Relaxed crystal structures

K2ThI6 (P-31m), relaxed in r2SCAN+rVV10:
{"group": "P-31m", "cell": {"a": 8.425, "c": 7.057}, "sites": [["K", "2c", "1/3", "2/3", 0], ["Th", "1a", 0, 0, 0], ["I", "6k", 0.2973, 0, 0.2555]]}

K2TeI6 (Fm-3m), relaxed in r2SCAN+rVV10:
{"group": "Fm-3m", "cell": {"a": 11.541}, "sites": [["K", "8c", 0.25, 0.25, 0.25], ["Te", "4a", 0, 0, 0], ["I", "24e", 0.254, 0, 0]]}

KSnI3 (P4/mbm), relaxed in r2SCAN+rVV10:
{"group": "P4/mbm", "cell": {"a": 8.426, "c": 6.2}, "sites": [["K", "2c", 0, 0.5, 0.5], ["Sn", "2a", 0, 0, 0], ["I", "2b", 0, 0, 0.5], ["I", "4g", 0.1721, 0.6721, 0]]}

K2SnI6 (Fm-3m), relaxed in r2SCAN+rVV10:
{"group": "Fm-3m", "cell": {"a": 11.466}, "sites": [["K", "8c", 0.25, 0.25, 0.25], ["Sn", "4a", 0, 0, 0], ["I", "24e", 0.2495, 0, 0]]}

KNbI6 (R-3), relaxed in r2SCAN+rVV10:
{"group": "R-3", "cell": {"a": 7.494, "c": 20.613}, "sites": [["K", "3b", 0, 0, 0.5], ["Nb", "3a", 0, 0, 0], ["I", "18f", 0.3275, 0.2726, 0.0762]]}

CsKSnI6 (R3), relaxed in r2SCAN+rVV10:
{"group": "R3", "cell": {"a": 8.213, "c": 19.717}, "sites": [["K", "3a", 0, 0, 0.235], ["Cs", "3a", 0, 0, 0.7251], ["Sn", "3a", 0, 0, -0.0225], ["I", "9b", 0.1996, 0.3285, 0.0613], ["I", "9b", 0.7844, 0.6737, 0.8935]]}

CsKSnI6 (I-4), relaxed in r2SCAN+rVV10:
{"group": "I-4", "cell": {"a": 7.901, "c": 12.194}, "sites": [["Cs", "2a", 0, 0, 0], ["K", "2b", 0, 0, 0.5], ["Sn", "2c", 0, 0.5, 0.25], ["I", "4f", 0, 0.5, 0.0114], ["I", "8g", 0.1997, 0.2049, 0.7423]]}

CsKGeI6 (I-4), relaxed in r2SCAN+rVV10:
{"group": "I-4", "cell": {"a": 7.723, "c": 12.085}, "sites": [["Cs", "2a", 0, 0, 0], ["K", "2b", 0, 0, 0.5], ["Ge", "2c", 0, 0.5, 0.25], ["I", "4f", 0, 0.5, 0.0178], ["I", "8g", 0.2094, 0.2077, 0.7438]]}

CsKSn2I6 (R3), relaxed in r2SCAN+rVV10:
{"group": "R3", "cell": {"a": 8.654, "c": 21.006}, "sites": [["K", "3a", 0, 0, 0.28], ["Cs", "3a", 0, 0, 0.75], ["Sn", "3a", 0, 0, -0.0074], ["Sn", "3a", 0, 0, 0.4966], ["I", "9b", 0.4062, 0.0017, 0.2428], ["I", "9b", 0.5657, 0.0045, 0.7416]]}

CsKSn2I6 (Cm), relaxed in r2SCAN+rVV10:
{"group": "Cm", "cell": {"a": 12.109, "b": 11.978, "c": 8.624, "beta": 133.99}, "sites": [["Cs", "2a", 0, 0, 0], ["K", "2a", 0.4636, 0, 0.995], ["Sn", "4b", 0.487, 0.2502, 0.4895], ["I", "2a", 0.5707, 0, 0.5222], ["I", "2a", 0.8779, 0, 0.4029], ["I", "4b", 0.2485, 0.2156, 0.9938], ["I", "4b", 0.2599, 0.1842, 0.5226]]}

KCuTiI6 (R3), relaxed in r2SCAN+rVV10:
{"group": "R3", "cell": {"a": 7.514, "c": 21.163}, "sites": [["K", "3a", 0, 0, 0.5], ["Cu", "3a", 0, 0, 0.2674], ["Ti", "3a", 0, 0, 0.0119], ["I", "9b", 0.3241, 0.2829, 0.0742], ["I", "9b", 0.6899, 0.7252, 0.9234]]}

CsKSc2I6 (P-6), relaxed in r2SCAN+rVV10:
{"group": "P-6", "cell": {"a": 8.3, "c": 6.479}, "sites": [["Cs", "1a", 0, 0, 0], ["K", "1d", "1/3", "2/3", 0.5], ["Sc", "2i", "2/3", "1/3", 0.2496], ["I", "3j", 0.0087, 0.4649, 0], ["I", "3k", 0.3274, 0.218, 0.5]]}

CsKGe2I6 (R3), relaxed in r2SCAN+rVV10:
{"group": "R3", "cell": {"a": 8.284, "c": 21.105}, "sites": [["K", "3a", 0, 0, 0.278], ["Cs", "3a", 0, 0, 0.7522], ["Ge", "3a", 0, 0, 0.0122], ["Ge", "3a", 0, 0, 0.5147], ["I", "9b", 0.4306, -0.0071, 0.2467], ["I", "9b", 0.5345, -0.0019, 0.7446]]}

RbKSn2I6 (R3), relaxed in r2SCAN+rVV10:
{"group": "R3", "cell": {"a": 8.566, "c": 21.173}, "sites": [["K", "3a", 0, 0, 0.28], ["Rb", "3a", 0, 0, 0.7703], ["Sn", "3a", 0, 0, -0.0092], ["Sn", "3a", 0, 0, 0.493], ["I", "9b", 0.4014, 0.0053, 0.2381], ["I", "9b", 0.5892, 0.0067, 0.7375]]}

RbKSnI6 (I-4), relaxed in r2SCAN+rVV10:
{"group": "I-4", "cell": {"a": 7.799, "c": 12.207}, "sites": [["Rb", "2a", 0, 0, 0], ["K", "2b", 0, 0, 0.5], ["Sn", "2c", 0, 0.5, 0.25], ["I", "4f", 0, 0.5, 0.0116], ["I", "8g", 0.1908, 0.1992, 0.7465]]}

CsKSnI6 (Cm), relaxed in r2SCAN+rVV10:
{"group": "Im", "cell": {"a": 8.385, "b": 8.186, "c": 11.159, "beta": 89.11}, "sites": [["K", "2a", 0.515, 0, 0.25], ["Cs", "2a", 0.5217, 0, 0.7537], ["Sn", "2a", 0.0133, 0, 0.0008], ["I", "2a", 0.078, 0, 0.2537], ["I", "2a", 0.9702, 0, 0.746], ["I", "4b", 0.2493, 0.2535, 0.9696], ["I", "4b", 0.767, 0.2425, 0.0327]]}

CsKSnI6 (P3), relaxed in r2SCAN+rVV10:
{"group": "P3", "cell": {"a": 8.106, "c": 6.892}, "sites": [["K", "1b", "1/3", "2/3", 0.68], ["Cs", "1c", "2/3", "1/3", 0.0932], ["Sn", "1a", 0, 0, -0.1542], ["I", "3d", 0.1389, 0.3357, 0.0848], ["I", "3d", 0.8789, 0.6626, 0.6134]]}
